Relaxed structures: Fr4TlBr5

Films of Fr4TlBr5 were cut with (100) or (110) faces. Each has the bulk's composition, and bare surfaces. Indices refer to the conventional cell of the ordered crystal (I4). The in-plane lattice was held at the bulk's, and all atoms relaxed.

Fr4TlBr5 (I4), relaxed in PBEsol (VASP):
{"group": "I4", "cell": {"a": 11.307, "c": 7.273}, "sites": [["Br", "2a", 0, 0, 0.0679], ["Br", "8c", 0.094, 0.2819, 0.5013], ["Fr", "8c", 0.0956, 0.2988, 0.0014], ["Tl", "2a", 0, 0, 0.4914]]}

The (100) surface of Fr4TlBr5 (I4), 11.3 Å film, relaxed in r2SCAN (VASP):
20
Lattice="11.5072 0 0 0 7.3982 0 0 0 23.5842" pbc="T T F"
Fr 0.987 0.027 6.581
Br 0.91 3.724 6.609
Fr 9.021 3.726 7.74
Br 9.017 0.024 7.841
Br 5.76 3.001 9.021
Tl 5.929 0.004 9.218
Br 2.535 7.393 9.913
Fr 2.35 3.7 9.967
Fr 10.479 0.036 11.175
Br 10.352 3.739 11.347
Br 6.909 0.04 12.237
Fr 6.782 3.735 12.409
Fr 3.404 0.001 13.618
Br 3.218 3.694 13.672
Tl 11.332 3.703 14.366
Br 11.501 6.7 14.563
Br 8.243 3.723 15.743
Fr 8.239 0.027 15.844
Br 4.843 0.025 16.976
Fr 4.766 3.726 17.003

The (100) surface of Fr4TlBr5 (I4), 11.3 Å film, relaxed in PBEsol (VASP):
20
Lattice="11.307 0 0 0 7.2733 0 0 0 23.5842" pbc="T T F"
Fr 0.949 0.019 6.693
Br 0.898 3.654 6.694
Fr 8.877 3.655 7.818
Br 8.844 0.016 7.912
Br 5.663 2.997 9.064
Tl 5.826 0.029 9.259
Br 2.499 7.262 9.941
Fr 2.311 3.63 9.992
Fr 10.295 0.02 11.187
Br 10.173 3.663 11.351
Br 6.787 0.026 12.233
Fr 6.665 3.657 12.398
Br 3.154 3.626 13.644
Fr 3.342 7.267 13.593
Tl 11.135 3.666 14.325
Br 11.297 6.634 14.52
Br 8.116 3.652 15.672
Fr 8.084 0.019 15.766
Br 4.756 0.017 16.89
Fr 4.704 3.656 16.891

The (110) surface of Fr4TlBr5 (I4), 16.0 Å film, relaxed in r2SCAN (VASP):
20
Lattice="7.3982 0 0 -3.6991 8.1368 0 0 0 27.3006" pbc="T T F"
Fr -0.053 6.304 6.413
Br 3.647 6.6 6.598
Br -0.001 3.091 8.04
Fr 3.696 3.273 8.023
Tl 0.053 0.012 9.452
Br -0.446 8.1 9.457
Br 3.696 5.078 11.146
Fr -0.003 4.933 11.266
Br -0.005 1.543 12.658
Fr 3.693 1.616 12.752
Fr 3.693 6.521 14.549
Br -0.005 6.594 14.642
Fr -0.003 3.204 16.035
Br 3.696 3.059 16.155
Br 6.952 0.036 17.843
Tl 0.053 8.125 17.848
Fr 3.696 4.863 19.278
Br -0.001 5.046 19.261
Br 3.647 1.537 20.702
Fr -0.053 1.832 20.887

The (110) surface of Fr4TlBr5 (I4), 16.0 Å film, relaxed in PBEsol (VASP):
20
Lattice="7.2733 0 0 -3.6367 7.9952 0 0 0 27.3006" pbc="T T F"
Fr -0.043 6.21 6.57
Br 3.599 6.502 6.726
Br -0.005 3.043 8.131
Fr 3.628 3.23 8.108
Tl 0.067 0.024 9.531
Br -0.425 7.982 9.55
Br 3.624 4.999 11.171
Fr -0.014 4.842 11.299
Br -0.014 1.521 12.684
Fr 3.62 1.599 12.788
Fr 3.62 6.397 14.513
Br -0.014 6.474 14.617
Fr -0.014 3.153 16.001
Br 3.624 2.996 16.129
Br 6.849 0.014 17.751
Tl 0.067 7.971 17.769
Fr 3.628 4.765 19.193
Br -0.005 4.952 19.169
Br 3.599 1.493 20.574
Fr -0.043 1.785 20.73
